Relaxed surfaces of InTa3O9 (P21/m)

Miller indices refer to the conventional cell with roughly a = 5.2 Å, b = 7.5 Å, c = 8.4 Å, beta = 92.2°. A slab's termination, or an adsorbate's site, needn't be the most stable one. Unless it was free, the lattice is the bulk crystal's, which may come from another functional.

A (10-2) slab with F added as an adsorbate (1 F, 6 In, 54 O and 18 Ta atoms, net moment 1 μB), relaxed in r2SCAN with the first 50 atoms held:
79
Lattice="7.3931 0 0 0 12.9521 0 0 0 24.2067" pbc="T T F"
O 4.269 4.481 6.337
O 6.82 4.481 6.337
O 1.848 12.613 6.454
O 0.143 1.751 6.718
O 3.553 1.751 6.718
O 5.545 0.043 6.785
In 5.545 2.864 7.014
O 0.34 7.186 7.038
O 3.357 7.186 7.038
O 5.545 8.791 6.993
O 3.843 10.844 7.244
O 7.247 10.844 7.244
Ta 0.061 12.767 7.179
Ta 3.636 12.767 7.179
O 1.848 4.733 7.574
In 1.848 2.633 7.741
Ta 3.699 5.442 7.745
Ta 7.39 5.442 7.745
Ta 3.755 8.949 7.683
Ta 7.335 8.949 7.683
O 1.848 9.201 7.873
O 5.545 5.984 8.376
O 4.091 3.468 8.669
O 6.999 3.468 8.669
O 0.405 0.253 8.928
O 3.291 0.253 8.928
O 4.207 8.513 9.475
O 6.882 8.513 9.475
O 0.39 5.613 9.833
O 3.307 5.613 9.833
O 1.848 3.169 10.068
O 5.545 12.643 10.345
In 5.545 6.669 10.38
Ta 3.754 3.612 10.587
Ta 7.335 3.612 10.587
O 0.444 11.046 10.566
O 3.252 11.046 10.566
O 5.545 4.436 10.775
Ta 0 0 10.853
Ta 3.697 0 10.853
O 1.848 8.516 10.932
O 4.141 1.906 11.141
O 6.949 1.906 11.141
Ta 0.058 9.34 11.119
Ta 3.639 9.34 11.119
In 1.848 6.283 11.327
O 1.848 0.309 11.361
O 5.545 9.783 11.639
O 4.086 7.339 11.874
O 7.003 7.339 11.874
O 0.504 4.368 12.308
O 3.176 4.412 12.297
O 6.965 12.499 12.759
O 4.141 12.716 12.761
O 0.366 9.529 13.036
O 3.281 9.486 13.031
O 1.873 7.012 13.302
O 5.559 3.692 13.787
Ta 0.012 7.494 13.865
Ta 3.718 7.54 13.927
In 5.723 10.387 13.898
Ta 3.693 3.991 14.047
O 0.401 1.953 14.09
O 5.58 8.268 14.203
Ta 0.073 3.88 14.255
Ta 0.034 0.14 14.453
Ta 3.863 0.189 14.518
O 3.569 2.069 14.498
O 7.048 5.841 14.507
O 4.082 5.824 14.595
In 1.944 10.255 14.663
O 1.917 4.185 14.751
O 1.969 12.722 14.861
O 4.048 11.184 14.951
O 7.371 11.172 15.049
O 5.688 0.38 15.192
O 0.774 8.477 15.375
O 2.982 8.462 15.373
F 6.977 3.633 16.066

A (10-2) slab with F added as an adsorbate (1 F, 6 In, 54 O and 18 Ta atoms, net moment 1 μB), relaxed in r2SCAN with the first 50 atoms held:
79
Lattice="7.3931 0 0 0 12.9521 0 0 0 24.2067" pbc="T T F"
O 4.269 4.481 6.337
O 6.82 4.481 6.337
O 1.848 12.613 6.454
O 0.143 1.751 6.718
O 3.553 1.751 6.718
O 5.545 0.043 6.785
In 5.545 2.864 7.014
O 0.34 7.186 7.038
O 3.357 7.186 7.038
O 5.545 8.791 6.993
O 3.843 10.844 7.244
O 7.247 10.844 7.244
Ta 0.061 12.767 7.179
Ta 3.636 12.767 7.179
O 1.848 4.733 7.574
In 1.848 2.633 7.741
Ta 3.699 5.442 7.745
Ta 7.39 5.442 7.745
Ta 3.755 8.949 7.683
Ta 7.335 8.949 7.683
O 1.848 9.201 7.873
O 5.545 5.984 8.376
O 4.091 3.468 8.669
O 6.999 3.468 8.669
O 0.405 0.253 8.928
O 3.291 0.253 8.928
O 4.207 8.513 9.475
O 6.882 8.513 9.475
O 0.39 5.613 9.833
O 3.307 5.613 9.833
O 1.848 3.169 10.068
O 5.545 12.643 10.345
In 5.545 6.669 10.38
Ta 3.754 3.612 10.587
Ta 7.335 3.612 10.587
O 0.444 11.046 10.566
O 3.252 11.046 10.566
O 5.545 4.436 10.775
Ta 0 0 10.853
Ta 3.697 0 10.853
O 1.848 8.516 10.932
O 4.141 1.906 11.141
O 6.949 1.906 11.141
Ta 0.058 9.34 11.119
Ta 3.639 9.34 11.119
In 1.848 6.283 11.327
O 1.848 0.309 11.361
O 5.545 9.783 11.639
O 4.086 7.339 11.874
O 7.003 7.339 11.874
O 0.51 4.344 12.351
O 3.186 4.345 12.351
O 4.08 12.678 12.777
O 7.009 12.678 12.777
O 0.513 9.462 13.031
O 3.182 9.462 13.03
O 1.848 6.965 13.338
Ta 3.7 7.574 13.944
Ta 7.39 7.573 13.944
O 5.544 3.762 14.113
Ta 0.073 3.998 14.14
Ta 3.623 3.998 14.139
O 5.545 8.299 14.223
Ta 3.767 0.143 14.519
Ta 7.322 0.142 14.519
O 0.11 2.077 14.514
O 3.585 2.077 14.514
O 4.007 5.815 14.642
O 7.082 5.814 14.642
In 1.848 10.137 14.802
O 1.847 12.934 14.792
O 1.848 4.118 14.882
O 3.737 11.223 15.215
O 7.35 11.223 15.215
O 5.544 0.25 15.273
O 0.546 8.515 15.397
O 3.152 8.515 15.397
In 5.543 10.087 15.496
F 5.543 9.631 17.379

A (10-2) slab with F added as an adsorbate (1 F, 6 In, 54 O and 18 Ta atoms, net moment 1 μB), relaxed in r2SCAN with the first 50 atoms held:
79
Lattice="7.3931 0 0 0 12.9521 0 0 0 24.2067" pbc="T T F"
O 4.269 4.481 6.337
O 6.82 4.481 6.337
O 1.848 12.613 6.454
O 0.143 1.751 6.718
O 3.553 1.751 6.718
O 5.545 0.043 6.785
In 5.545 2.864 7.014
O 0.34 7.186 7.038
O 3.357 7.186 7.038
O 5.545 8.791 6.993
O 3.843 10.844 7.244
O 7.247 10.844 7.244
Ta 0.061 12.767 7.179
Ta 3.636 12.767 7.179
O 1.848 4.733 7.574
In 1.848 2.633 7.741
Ta 3.699 5.442 7.745
Ta 7.39 5.442 7.745
Ta 3.755 8.949 7.683
Ta 7.335 8.949 7.683
O 1.848 9.201 7.873
O 5.545 5.984 8.376
O 4.091 3.468 8.669
O 6.999 3.468 8.669
O 0.405 0.253 8.928
O 3.291 0.253 8.928
O 4.207 8.513 9.475
O 6.882 8.513 9.475
O 0.39 5.613 9.833
O 3.307 5.613 9.833
O 1.848 3.169 10.068
O 5.545 12.643 10.345
In 5.545 6.669 10.38
Ta 3.754 3.612 10.587
Ta 7.335 3.612 10.587
O 0.444 11.046 10.566
O 3.252 11.046 10.566
O 5.545 4.436 10.775
Ta 0 0 10.853
Ta 3.697 0 10.853
O 1.848 8.516 10.932
O 4.141 1.906 11.141
O 6.949 1.906 11.141
Ta 0.058 9.34 11.119
Ta 3.639 9.34 11.119
In 1.848 6.283 11.327
O 1.848 0.309 11.361
O 5.545 9.783 11.639
O 4.086 7.339 11.874
O 7.003 7.339 11.874
O 0.542 4.4 12.309
O 3.176 4.39 12.316
O 7.008 12.624 12.785
O 4.126 12.702 12.763
O 0.356 9.511 13.045
O 3.258 9.463 13.024
O 5.568 3.707 13.114
O 1.857 6.978 13.328
Ta 0.017 7.5 13.954
Ta 3.713 7.524 13.951
In 5.702 10.321 13.967
Ta 0.02 3.978 14.097
Ta 3.716 3.984 14.094
O 5.558 8.228 14.123
O 0.166 2.074 14.395
Ta 0.01 0.159 14.519
Ta 3.835 0.153 14.526
O 3.686 2.09 14.456
O 1.876 4.115 14.643
O 4.096 5.778 14.63
O 7.051 5.773 14.651
In 1.899 10.066 14.708
O 3.962 11.17 14.947
O 1.941 12.936 14.92
O 0.007 11.195 15.045
O 5.639 0.291 15.251
F 5.635 3.699 15.292
O 0.591 8.457 15.362
O 3.147 8.463 15.381

A (10-2) slab (6 In, 54 O and 18 Ta atoms), relaxed in HSE06+D4 with the first 50 atoms held:
78
Lattice="7.3931 0 0 0 12.9521 0 0 0 24.2067" pbc="T T F"
O 4.269 4.481 6.337
O 6.82 4.481 6.337
O 1.848 12.613 6.454
O 0.143 1.751 6.718
O 3.553 1.751 6.718
O 5.545 0.043 6.785
In 5.545 2.864 7.014
O 0.34 7.186 7.038
O 3.357 7.186 7.038
O 5.545 8.791 6.993
O 3.843 10.844 7.244
O 7.247 10.844 7.244
Ta 0.061 12.767 7.179
Ta 3.636 12.767 7.179
O 1.848 4.733 7.574
In 1.848 2.633 7.741
Ta 3.699 5.442 7.745
Ta 7.39 5.442 7.745
Ta 3.755 8.949 7.683
Ta 7.335 8.949 7.683
O 1.848 9.201 7.873
O 5.545 5.984 8.376
O 4.091 3.468 8.669
O 6.999 3.468 8.669
O 0.405 0.253 8.928
O 3.291 0.253 8.928
O 4.207 8.513 9.475
O 6.882 8.513 9.475
O 0.39 5.613 9.833
O 3.307 5.613 9.833
O 1.848 3.169 10.068
O 5.545 12.643 10.345
In 5.545 6.669 10.38
Ta 3.754 3.612 10.587
Ta 7.335 3.612 10.587
O 0.444 11.046 10.566
O 3.252 11.046 10.566
O 5.545 4.436 10.775
Ta 0 0 10.853
Ta 3.697 0 10.853
O 1.848 8.516 10.932
O 4.141 1.906 11.141
O 6.949 1.906 11.141
Ta 0.058 9.34 11.119
Ta 3.639 9.34 11.119
In 1.848 6.283 11.327
O 1.848 0.309 11.361
O 5.545 9.783 11.639
O 4.086 7.339 11.874
O 7.003 7.339 11.874
O 0.505 4.347 12.333
O 3.191 4.347 12.333
O 4.096 12.698 12.763
O 6.993 12.698 12.763
O 0.407 9.465 13.019
O 3.289 9.465 13.019
O 1.848 6.954 13.304
Ta 0.005 7.497 13.946
Ta 3.692 7.497 13.946
O 5.545 3.724 14.046
In 5.545 10.286 13.975
Ta 0.065 3.965 14.112
Ta 3.631 3.965 14.112
O 5.545 8.201 14.113
Ta 3.755 0.15 14.513
Ta 7.335 0.15 14.513
O 0.17 2.059 14.486
O 3.526 2.059 14.486
O 4.009 5.771 14.661
O 7.081 5.771 14.661
In 1.848 10.066 14.663
O 1.848 4.124 14.817
O 1.848 12.839 14.893
O 3.851 11.168 14.95
O 7.238 11.168 14.95
O 5.545 0.298 15.219
O 0.574 8.465 15.342
O 3.123 8.465 15.342
